Relaxed structures from a DFT study of these cases:
- an O vacancy with 2 N in place of 2 O beside it near the interface of amorphous Al2O3 on amorphous InGaZnO4
- an O vacancy near the interface of amorphous Al2O3 on amorphous InGaZnO4

They can include metastable forms and reference structures, such as a clean host or a free molecule. Learned potentials proposed many of the starting structures, and made any amorphous part.

A periodic cell (Al52Ga20In20N2O155Zn20, charge +2), relaxed in HSE06:
269
Lattice="11 0 0 0 11 0 0 0 25.6374" pbc="T T T"
O 7.593 9.473 0.233
O 0.252 9.898 0.22
Ga 8.27 3.765 0.298
Zn 6.952 0.279 0.446
In 2.58 3.942 0.497
Zn 3.6 0.555 0.553
O 5.664 7.237 0.704
Ga 5.684 5.332 1.087
O 8.964 5.324 1.084
In 10.949 6.096 1.137
In 3.522 7.492 1.109
In 9.41 9.055 1.092
O 5.935 3.264 1.186
O 1.357 7.714 1.159
O 3.83 5.391 1.345
O 3.417 9.761 1.41
O 3.112 2.178 1.56
O 9.027 2.647 1.582
Zn 10.94 2.806 1.586
O 0.457 0.903 1.707
Zn 1.541 9.709 1.754
O 5.809 0.365 2.027
O 0.916 4.363 2.148
Ga 5.96 2.088 2.545
O 9.727 7.489 2.542
O 8.933 10.42 2.663
O 6.332 5.608 2.91
Zn 8.42 5.824 2.918
Ga 10.492 0.238 3.109
In 4.662 9.947 3.076
O 4.21 7.822 3.232
Ga 2.99 1.886 3.337
Zn 8.869 2.816 3.497
O 0.59 9.679 3.515
O 1.153 6.547 3.704
O 4.693 2.574 3.842
Ga 10.966 7.914 3.84
O 7.192 1.915 3.912
Zn 4.981 4.595 3.946
Ga 1.408 4.671 3.903
O 3.204 0.174 3.962
O 9.164 4.549 4.237
O 6.289 9.433 4.22
O 1.783 2.774 4.333
In 5.996 7.384 4.329
O 10.088 1.48 4.355
Zn 2.911 7.026 4.446
In 7.759 10.897 4.475
O 3.207 5.052 4.586
Zn 1.933 10.185 4.924
O 7.865 6.904 5.03
Ga 5.722 2.196 5.503
O 6.054 4.067 5.566
O 2.512 8.496 5.641
Zn 0.097 2.485 5.674
O 0.751 4.511 5.729
O 10.759 7.822 5.699
O 9.095 10.075 5.845
In 8.03 4.944 5.866
O 6.687 0.771 6.133
In 2.75 3.689 6.223
O 5.054 6.779 6.16
Zn 10.887 5.973 6.355
O 4.122 2.015 6.529
In 8.715 8.167 6.557
O 1.082 10.476 6.746
Ga 0.926 8.609 6.989
Zn 2.722 0.649 7.224
O 9.822 2.155 7.249
O 1.48 2.274 7.154
In 3.905 8.061 7.238
Zn 5.501 5.096 7.259
O 9.281 6.215 7.305
In 10.077 0.029 7.446
O 4.226 10.099 7.59
O 7.522 4.255 7.731
O 7.034 8.759 7.665
O 3.837 4.264 7.902
In 6.39 10.777 7.929
O 1.998 7.495 7.951
O 10.318 8.812 8.259
In 8.092 2.41 8.498
Ga 4.314 2.547 8.495
O 6.039 1.875 8.63
O 8.374 0.203 8.69
In 0.309 2.794 8.812
Zn 8.676 5.33 8.952
O 3.24 1.068 9.126
O 5.805 5.773 9.079
In 6.556 7.675 9.291
O 10.964 0.768 9.468
O 4.606 8.19 9.529
Ga 4.011 10.156 9.475
O 9.542 3.712 9.61
Zn 1.902 7.723 9.85
Ga 9.953 7.981 9.923
O 1.619 3.775 10.034
O 8.335 6.97 10.103
O 5.681 10.604 10.091
Zn 1.626 0.23 10.244
Ga 4.515 5.195 10.241
O 4.465 3.325 10.341
O 0.254 6.849 10.461
N 2.497 9.52 10.488
Zn 5.955 1.539 10.634
In 9.276 0.252 10.662
O 7.906 1.831 10.727
O 3.043 6.33 10.727
Ga 2.842 2.933 11.2
O 9.673 9.315 11.236
Ga 4.327 7.661 11.422
In 1.16 5.259 11.549
O 2.074 1.382 11.71
In 9.105 3.174 11.689
O 5.351 6.015 11.81
N 3.221 9.25 11.786
Zn 7.415 6.447 12.019
O 5.799 8.524 12.242
O 10.912 3.692 12.331
Zn 5.046 10.369 12.282
O 5.134 1.293 12.36
O 2.841 4.216 12.497
O 8.062 4.736 12.462
O 10.042 1.035 12.563
Ga 0.831 1.357 13.015
Ga 9.719 8.9 13.055
Ga 2.071 9.343 13.235
Zn 4.409 4.884 13.286
O 8.215 7.816 13.258
O 0.498 8.312 13.381
O 0.64 5.664 13.604
Ga 5.946 2.06 13.763
O 7.807 2.276 13.825
Ga 6.635 8.57 13.896
O 5.873 3.892 14.001
O 1.422 10.868 13.975
Al 0.035 4.09 14.119
Al 7.722 4.163 14.097
O 6.315 10.339 14.17
O 0.865 2.538 14.348
O 9.485 9.99 14.524
Al 0.594 7.03 14.618
In 9.253 1.091 14.797
O 9.397 3.975 14.869
O 3.047 9.146 14.876
O 7.404 5.692 15.048
O 4.109 5.855 15.164
O 5.671 7.724 15.333
O 5.35 1.551 15.468
O 1.994 6.859 15.62
O 10.165 7.294 15.573
Al 3.672 7.609 15.552
Al 1.968 10.463 15.677
Al 6.193 0.025 15.773
O 3.057 3.489 15.791
Al 5.785 5.8 15.82
O 0.664 4.352 16.012
Al 2.404 5.118 16.019
Al 9.806 9.043 16.009
Al 1.376 2.584 16.066
Al 8.606 6.559 16.059
O 7.855 0.357 16.288
O 2.235 1.065 16.286
O 8.17 8.326 16.349
O 0.449 9.696 16.34
O 10.458 1.951 16.436
Al 4.565 2.862 16.429
Al 9.733 3.633 16.673
O 5.677 4.236 16.771
O 5.484 9.816 16.84
Al 6.522 8.308 16.986
O 8.887 5.223 17.206
O 8.005 2.902 17.252
O 6.63 6.475 17.387
O 3.899 7.729 17.355
Al 7.222 4.434 17.633
O 2.7 10.171 17.554
Al 7.888 1.246 17.814
O 2.472 5.303 17.794
O 4.253 2.045 17.94
Al 4.168 9.382 17.914
O 1.501 2.66 18.016
Al 2.604 1.138 18.12
Al 0.933 9.639 18.06
Al 2.673 6.922 18.398
O 10.296 3.586 18.474
O 6.455 0.608 18.637
Al 10.872 1.863 18.648
Al 1.123 4.381 18.622
O 1.342 8.02 18.56
O 10.165 9.17 18.556
O 6.718 8.571 18.747
O 0.886 0.272 18.787
O 9.317 0.898 18.778
O 0.095 5.824 18.867
Al 9.433 5.124 19.207
Al 7.182 6.849 19.182
O 7.434 4.831 19.339
O 8.921 6.909 19.337
Al 10.664 7.511 19.285
Al 5.095 1.588 19.464
O 4.516 9.4 19.66
Al 9.452 10.369 19.653
O 3.319 0.915 19.834
Al 6.354 10.044 19.822
O 3.433 6.789 19.968
O 1.862 4.303 20.317
O 0.458 1.968 20.418
O 5.971 2.874 20.432
O 5.925 6.459 20.377
O 7.973 10.243 20.508
Al 0.958 0.244 20.7
Al 6.129 4.686 20.801
Al 4.823 7.819 20.784
O 2.048 9.8 20.833
O 5.542 0.433 20.869
O 9.764 4.765 20.923
Al 3.721 10.535 20.931
O 0.099 7.527 21
Al 2.923 5.522 21.075
O 10.431 10.417 21.066
Al 1.29 3.055 21.459
O 6.171 8.866 21.464
O 4.353 4.633 21.638
Al 6.591 1.738 21.802
Al 0.034 5.835 21.808
Al 1.647 8.216 21.782
O 3.584 8.271 22.034
Al 7.589 9.667 22.132
O 8.266 2.399 22.216
O 1.794 6.318 22.162
O 7.18 4.913 22.295
Al 8.868 4.263 22.38
O 0.98 0.523 22.503
O 2.682 2.509 22.487
O 0.417 4.014 22.62
O 3.836 10.973 22.713
Al 4.13 3.428 22.915
Al 10.596 10.271 22.854
O 6.973 0.15 22.979
O 9.046 9.103 22.975
O 5.621 2.509 23.09
O 9.752 5.983 23.067
Al 2.448 0.898 23.277
O 0.752 8.897 23.273
O 5.023 6.485 23.625
Al 6.57 5.797 23.708
Al 4.11 7.93 23.664
Al 5.328 10.84 23.657
Al 8.726 1.781 23.824
Al 9.254 7.496 23.766
O 9.98 0.548 24.152
O 9.309 3.582 24.188
O 7.561 7.199 24.211
Al 0.099 3.92 24.316
O 5.334 9.16 24.255
O 4.059 3.524 24.684
O 2.782 7.999 24.778
O 2.13 0.522 24.92
Al 5.721 2.705 24.98
Al 1.013 8.389 25.007
O 5.188 0.879 25.085
O 7.504 1.996 25.111
O 6.673 4.65 25.093
O 1.002 5.112 25.22
O 10.256 7.654 25.228
Al 6.526 8.245 25.212
O 0.547 2.544 25.31
Al 0.433 0.72 25.458

A periodic cell (Al52Ga20In20N2O155Zn20, charge +1, net moment 1 μB), relaxed in HSE06:
269
Lattice="11 0 0 0 11 0 0 0 25.6374" pbc="T T T"
O 7.577 9.475 0.24
O 0.243 9.904 0.221
Ga 8.269 3.74 0.281
In 2.567 3.933 0.515
Zn 6.853 0.232 0.589
O 5.673 7.174 0.6
Zn 3.593 0.519 0.67
O 8.98 5.311 1.015
Ga 5.669 5.301 1.086
In 10.96 6.109 1.123
In 3.562 7.517 1.065
O 1.374 7.705 1.101
In 9.402 9.073 1.088
O 5.873 3.23 1.184
O 3.817 5.395 1.31
O 3.354 9.745 1.54
O 3.066 2.186 1.62
O 9.02 2.658 1.584
Zn 10.93 2.846 1.616
O 0.389 0.93 1.711
Zn 1.481 9.663 1.789
O 5.621 0.31 2.129
O 0.9 4.411 2.168
O 9.687 7.479 2.495
Ga 5.813 2.061 2.553
O 8.853 10.466 2.634
O 6.383 5.569 2.875
Zn 8.435 5.758 2.854
Ga 10.424 0.269 3.117
O 4.385 7.714 3.075
Ga 2.888 1.948 3.413
In 4.402 9.892 3.377
Zn 8.801 2.791 3.497
O 0.472 9.687 3.476
O 1.153 6.646 3.627
O 7.122 1.91 3.859
O 4.625 2.625 3.879
Ga 1.361 4.798 3.944
Ga 10.844 7.908 3.87
Zn 5.024 4.635 3.994
O 2.961 0.264 4.09
O 9.234 4.521 4.178
Zn 2.947 7.078 4.21
In 6.083 7.367 4.32
O 6.186 9.434 4.321
O 10.088 1.514 4.385
O 1.712 2.935 4.371
In 7.636 10.896 4.432
O 3.236 5.145 4.58
O 7.954 6.938 5.047
Zn 1.675 10.067 5.01
O 3.06 8.755 5.146
Ga 5.723 2.276 5.499
Zn 0.08 2.7 5.62
O 6.159 4.104 5.559
O 10.783 8.024 5.66
O 0.801 4.786 5.814
O 9.016 10.158 5.809
In 8.308 5.029 5.901
O 6.641 0.825 6.116
O 5.177 6.789 6.19
In 2.74 3.888 6.278
O 4.097 2.163 6.527
Zn 0.406 6.463 6.645
In 8.868 8.207 6.568
O 1.062 10.601 6.808
In 3.875 8.146 6.938
Zn 2.681 0.82 7.129
O 1.444 2.442 7.133
O 9.761 2.356 7.173
In 9.974 0.259 7.252
Zn 5.631 5.122 7.251
O 9.522 6.268 7.333
O 4.337 10.078 7.531
O 1.908 7.511 7.633
O 7.601 4.389 7.716
O 7.18 8.807 7.713
In 6.389 10.796 7.897
O 3.901 4.366 7.982
Ga 1.064 9.174 8.019
O 10.264 8.915 8.45
In 8.054 2.517 8.511
Ga 4.306 2.583 8.475
O 8.357 0.32 8.617
O 6.037 1.929 8.617
In 0.265 2.901 8.779
Zn 8.794 5.428 8.938
O 3.223 1.125 9.032
O 5.884 5.759 9.127
In 6.543 7.686 9.236
O 10.894 0.887 9.379
Ga 3.929 10.044 9.381
O 9.517 3.756 9.647
O 4.582 8.158 9.593
N 2.103 9.514 9.59
Zn 2.026 7.524 9.745
O 1.612 3.783 10.041
Ga 9.946 7.976 10.046
Zn 1.616 0.31 10.078
O 8.331 6.991 10.147
O 5.554 10.62 10.074
Ga 4.515 5.142 10.152
O 4.454 3.284 10.37
O 0.29 6.806 10.409
In 9.286 0.255 10.585
Zn 5.91 1.552 10.608
O 7.883 1.816 10.73
O 3.053 6.24 10.709
Ga 2.816 2.902 11.196
O 9.666 9.345 11.302
Ga 4.407 7.563 11.429
O 2.047 1.316 11.649
In 1.135 5.222 11.569
In 9.077 3.153 11.701
O 5.321 5.926 11.824
Zn 7.424 6.457 11.991
O 5.992 8.418 12.147
N 3.455 9.101 12.073
Zn 5.175 10.312 12.184
O 10.902 3.633 12.34
O 5.164 1.244 12.363
O 2.789 4.142 12.541
O 8.061 4.736 12.478
O 10.034 0.986 12.552
Ga 0.821 1.313 12.985
Ga 9.728 8.926 13.11
Zn 4.396 4.818 13.259
O 8.292 7.764 13.338
Ga 2.082 9.302 13.279
O 0.507 8.292 13.399
O 0.574 5.641 13.597
Ga 5.952 2.03 13.759
O 7.814 2.257 13.825
Ga 6.676 8.507 13.885
O 5.868 3.86 14.017
O 1.444 10.846 13.974
Al 0.031 4.044 14.125
Al 7.718 4.143 14.1
O 6.332 10.272 14.147
O 0.837 2.47 14.352
Al 0.583 6.997 14.627
O 9.512 9.983 14.594
In 9.267 1.079 14.801
O 9.394 3.938 14.884
O 3.037 9.124 14.946
O 7.406 5.656 15.065
O 4.105 5.813 15.182
O 5.673 7.681 15.319
O 5.351 1.502 15.46
O 1.999 6.815 15.599
O 10.188 7.274 15.627
Al 3.672 7.572 15.561
Al 1.969 10.442 15.693
Al 6.197 10.974 15.746
O 3.062 3.445 15.795
Al 5.781 5.752 15.819
O 0.68 4.319 15.989
Al 2.421 5.081 16.017
Al 1.376 2.552 16.067
Al 8.619 6.531 16.053
Al 9.817 9.02 16.078
O 7.846 0.338 16.281
O 2.236 1.038 16.303
Al 4.569 2.811 16.43
O 8.169 8.288 16.364
O 0.468 9.675 16.367
O 10.461 1.927 16.461
Al 9.718 3.6 16.687
O 5.677 4.189 16.775
O 5.489 9.776 16.828
Al 6.516 8.264 16.984
O 8.883 5.196 17.21
O 8.002 2.873 17.263
O 6.609 6.434 17.395
O 3.897 7.7 17.363
Al 7.217 4.408 17.637
O 2.712 10.158 17.593
Al 7.876 1.212 17.815
O 2.468 5.277 17.794
O 4.255 2.005 17.948
Al 4.179 9.356 17.918
O 1.503 2.637 18.025
Al 2.605 1.11 18.138
Al 0.954 9.617 18.084
Al 2.677 6.892 18.41
O 10.294 3.561 18.48
O 10.162 9.144 18.546
O 6.45 0.57 18.644
Al 10.868 1.838 18.647
Al 1.124 4.354 18.633
O 1.342 7.988 18.569
O 6.713 8.536 18.745
O 0.88 0.253 18.798
O 9.311 0.87 18.776
O 0.091 5.795 18.872
Al 9.429 5.095 19.218
Al 7.177 6.816 19.183
O 7.436 4.799 19.344
O 8.917 6.881 19.338
Al 10.661 7.48 19.287
Al 5.09 1.548 19.478
O 4.519 9.37 19.663
Al 9.454 10.346 19.658
Al 6.354 10.007 19.829
O 3.317 0.886 19.856
O 3.438 6.755 19.977
O 1.86 4.28 20.326
O 0.452 1.951 20.424
O 5.971 2.838 20.437
O 5.922 6.421 20.375
O 7.974 10.213 20.51
Al 0.96 0.231 20.714
Al 6.125 4.651 20.811
Al 4.831 7.786 20.791
O 2.033 9.777 20.822
O 5.541 0.393 20.878
O 9.758 4.735 20.932
O 0.092 7.5 21.001
Al 3.716 10.49 20.955
Al 2.927 5.493 21.089
O 10.431 10.405 21.071
Al 1.288 3.031 21.471
O 6.184 8.829 21.456
O 4.349 4.584 21.635
Al 6.585 1.702 21.811
Al 0.036 5.807 21.82
Al 1.639 8.202 21.782
O 3.586 8.296 22.012
Al 7.586 9.646 22.14
O 8.252 2.365 22.222
O 1.801 6.31 22.162
O 7.174 4.88 22.3
Al 8.858 4.226 22.388
O 0.99 0.5 22.515
O 2.674 2.481 22.496
O 0.426 4.006 22.624
O 3.835 10.958 22.735
Al 4.123 3.391 22.925
Al 10.593 10.264 22.867
O 6.974 0.131 22.985
O 9.048 9.089 22.973
O 5.6 2.447 23.102
O 9.756 5.961 23.073
Al 2.448 0.879 23.315
O 0.75 8.886 23.266
O 5.022 6.483 23.518
Al 4.131 7.938 23.637
Al 6.558 5.781 23.709
Al 5.329 10.849 23.689
Al 8.694 1.74 23.841
Al 9.26 7.479 23.763
O 9.977 0.537 24.151
O 9.303 3.55 24.172
O 7.562 7.185 24.183
O 5.356 9.153 24.238
Al 0.091 3.914 24.321
O 4.045 3.497 24.686
O 2.808 8.043 24.749
O 2.14 0.524 24.965
Al 5.706 2.677 25.003
Al 1.022 8.396 25.003
O 5.169 0.849 25.139
O 7.484 1.968 25.136
O 6.655 4.616 25.083
O 1.004 5.107 25.207
O 10.254 7.667 25.216
Al 6.548 8.238 25.194
O 0.543 2.548 25.321
Al 0.431 0.729 25.491

A periodic cell (Al52Ga20In20N2O155Zn20, charge +1, net moment 1 μB), relaxed in HSE06:
269
Lattice="11 0 0 0 11 0 0 0 25.6374" pbc="T T T"
O 7.561 9.473 0.212
O 0.248 9.917 0.214
Ga 8.287 3.736 0.297
In 2.555 3.922 0.551
Zn 6.926 0.246 0.687
Zn 3.559 0.514 0.722
O 5.667 7.192 0.675
O 8.972 5.322 1.011
In 9.396 9.081 1.016
Ga 5.644 5.298 1.124
In 10.954 6.117 1.098
In 3.553 7.53 1.14
O 1.366 7.731 1.123
O 5.839 3.237 1.204
O 3.797 5.401 1.327
O 9.054 2.675 1.618
O 0.37 0.93 1.745
O 3.111 2.154 1.723
Zn 10.966 2.861 1.687
Zn 1.421 9.679 1.824
O 3.302 9.855 1.759
O 0.934 4.468 2.111
O 5.814 0.281 2.33
O 8.788 10.569 2.438
O 9.61 7.509 2.457
Ga 5.688 2.093 2.574
Zn 8.39 5.772 2.837
O 6.332 5.578 2.922
Ga 10.348 0.268 3.117
O 4.264 7.703 3.167
Ga 2.837 1.981 3.533
Zn 8.764 2.819 3.515
O 0.379 9.692 3.481
O 1.06 6.648 3.618
In 4.098 9.848 3.709
Ga 10.741 7.9 3.839
O 7.058 2.005 3.863
O 4.574 2.67 3.938
Ga 1.306 4.793 3.942
O 9.253 4.55 4.135
Zn 4.963 4.643 4.13
In 7.365 10.841 4.062
O 1.429 2.913 4.16
Zn 2.834 7.055 4.275
In 6.06 7.348 4.331
O 2.844 0.397 4.504
O 9.981 1.457 4.465
O 5.956 9.42 4.481
O 3.143 5.139 4.691
O 7.98 6.97 5.022
O 2.879 8.733 5.267
Zn 1.251 9.752 5.309
O 8.842 9.975 5.342
Ga 5.915 2.313 5.515
O 6.275 4.154 5.56
O 10.852 8.147 5.649
Zn 0.21 2.863 5.679
O 0.666 4.885 5.775
In 8.401 5.073 5.892
O 7.06 0.932 6.123
O 5.171 6.714 6.161
In 9.466 0.577 6.423
Zn 2.711 1.063 6.522
O 4.382 2.066 6.542
In 8.88 8.267 6.557
In 2.59 4.635 6.722
Zn 0.384 6.597 6.703
O 0.694 10.936 6.717
In 3.872 8.046 7.003
O 9.907 2.487 7.132
O 1.693 2.726 7.114
Zn 5.786 5.104 7.267
O 9.532 6.339 7.333
O 4.559 9.978 7.342
O 2.225 6.714 7.501
O 7.728 4.379 7.715
O 7.293 8.849 7.77
In 6.496 10.824 7.829
O 4.086 4.325 8.099
O 8.569 0.383 8.416
Ga 4.362 2.455 8.395
Ga 0.628 10.081 8.352
In 8.15 2.519 8.528
O 10.23 8.887 8.48
O 6.141 1.906 8.617
In 0.399 2.693 8.767
O 3.247 1.011 8.878
Zn 8.922 5.377 8.955
O 5.985 5.77 9.119
Ga 3.977 10.097 9.101
In 6.591 7.705 9.248
N 2.142 9.446 9.287
Zn 1.983 7.448 9.418
O 0.186 0.656 9.476
O 4.595 8.16 9.457
O 9.649 3.653 9.648
O 1.678 3.692 10.031
Ga 4.537 5.089 10.013
Ga 9.968 7.907 10.03
O 5.565 10.613 9.97
O 8.365 6.926 10.156
Zn 1.999 0.191 10.287
O 0.325 6.726 10.296
O 4.526 3.222 10.373
In 9.369 0.176 10.46
Zn 5.971 1.54 10.584
O 3.072 6.222 10.553
O 7.964 1.711 10.676
Ga 2.908 2.921 11.23
Ga 4.323 7.556 11.293
O 9.693 9.296 11.268
In 1.17 5.197 11.512
In 9.156 3.027 11.714
O 2.208 1.319 11.753
O 5.344 5.957 11.757
N 3.327 9.105 11.918
Zn 7.418 6.339 11.954
Zn 5.071 10.309 12.002
O 5.818 8.491 12.139
O 5.213 1.193 12.329
O 10.983 3.577 12.324
O 10.089 0.967 12.438
O 8.118 4.641 12.447
O 2.834 4.197 12.532
Ga 0.841 1.301 12.966
Ga 9.688 8.886 13.073
Zn 4.487 4.833 13.196
O 8.206 7.763 13.247
Ga 2.067 9.267 13.261
O 0.481 8.265 13.375
O 0.559 5.616 13.546
Ga 5.992 1.949 13.748
O 7.859 2.194 13.819
Ga 6.605 8.532 13.825
O 5.905 3.796 13.962
O 1.43 10.814 13.965
Al 0.055 4.017 14.107
Al 7.745 4.093 14.08
O 6.402 10.285 14.19
O 0.816 2.42 14.366
Al 0.585 6.96 14.587
O 9.516 9.965 14.55
In 9.29 1.049 14.841
O 9.414 3.901 14.878
O 3.034 9.096 14.917
O 7.418 5.621 15.04
O 4.127 5.789 15.177
O 5.679 7.673 15.311
O 5.39 1.485 15.469
Al 3.682 7.549 15.547
O 2.006 6.784 15.559
O 10.18 7.244 15.573
Al 1.966 10.416 15.681
O 3.078 3.415 15.793
Al 5.799 5.746 15.813
Al 6.236 10.957 15.778
O 0.702 4.3 15.963
Al 2.444 5.058 16
Al 8.618 6.506 16.044
Al 9.821 8.99 16.018
Al 1.393 2.531 16.069
O 7.887 0.308 16.326
O 2.24 1.01 16.302
Al 4.592 2.791 16.425
O 8.194 8.267 16.369
O 0.454 9.655 16.37
O 10.477 1.906 16.491
Al 9.735 3.583 16.687
O 5.697 4.174 16.761
O 5.5 9.762 16.847
Al 6.536 8.256 16.978
O 8.898 5.178 17.204
O 8.02 2.854 17.274
O 6.63 6.423 17.382
O 3.896 7.682 17.355
Al 7.231 4.39 17.635
O 2.714 10.132 17.589
Al 7.9 1.2 17.846
O 2.472 5.264 17.782
O 4.272 1.986 17.946
Al 4.182 9.333 17.924
O 1.522 2.623 18.026
Al 2.618 1.088 18.138
Al 0.949 9.601 18.09
Al 2.683 6.874 18.41
O 10.316 3.554 18.482
Al 1.143 4.339 18.642
O 1.351 7.973 18.574
O 10.185 9.136 18.606
O 6.467 0.561 18.665
Al 10.887 1.824 18.652
O 6.727 8.519 18.748
O 0.9 0.239 18.808
O 9.329 0.866 18.814
O 0.11 5.782 18.899
Al 9.444 5.08 19.225
Al 7.187 6.8 19.185
O 7.438 4.784 19.345
O 8.928 6.86 19.344
Al 10.671 7.471 19.307
Al 5.1 1.537 19.486
O 4.527 9.355 19.673
Al 9.466 10.34 19.694
Al 6.366 9.988 19.839
O 3.332 0.877 19.861
O 3.445 6.74 19.98
O 1.884 4.264 20.334
O 0.474 1.94 20.432
O 5.93 6.409 20.383
O 5.966 2.826 20.468
O 7.979 10.207 20.537
Al 0.978 0.222 20.731
Al 6.13 4.641 20.826
Al 4.835 7.777 20.798
O 5.543 0.378 20.892
O 9.758 4.719 20.942
O 2.059 9.775 20.854
O 0.098 7.493 21.022
Al 3.743 10.497 20.977
Al 2.936 5.485 21.104
O 10.445 10.407 21.102
Al 1.302 3.021 21.482
O 6.19 8.814 21.468
O 4.36 4.586 21.674
Al 6.576 1.687 21.841
Al 0.039 5.794 21.83
Al 1.65 8.192 21.795
O 3.594 8.258 22.038
O 8.242 2.36 22.25
O 1.804 6.296 22.174
Al 7.581 9.642 22.166
O 7.172 4.871 22.322
Al 8.861 4.219 22.403
O 1.004 0.499 22.54
O 2.683 2.475 22.514
O 0.428 3.991 22.63
O 3.855 10.956 22.774
Al 10.607 10.265 22.891
O 6.968 0.126 23.017
Al 4.125 3.385 22.959
O 9.052 9.087 22.994
O 5.59 2.418 23.148
O 9.749 5.949 23.076
Al 2.461 0.875 23.34
O 0.773 8.886 23.281
O 5.022 6.472 23.601
Al 6.56 5.764 23.74
Al 4.133 7.932 23.67
Al 9.255 7.468 23.764
Al 5.338 10.853 23.76
Al 8.691 1.739 23.865
O 9.986 0.547 24.175
O 9.317 3.541 24.191
O 7.563 7.17 24.211
Al 0.108 3.911 24.332
O 5.354 9.144 24.259
O 4.031 3.469 24.723
O 2.837 8.094 24.815
O 2.146 0.531 24.996
Al 5.703 2.666 25.048
Al 1.041 8.411 25.017
O 6.654 4.607 25.115
O 5.184 0.825 25.242
O 7.492 1.973 25.175
O 1.012 5.13 25.18
O 10.27 7.667 25.203
Al 6.531 8.219 25.216
O 0.576 2.566 25.36
Al 0.43 0.747 25.516
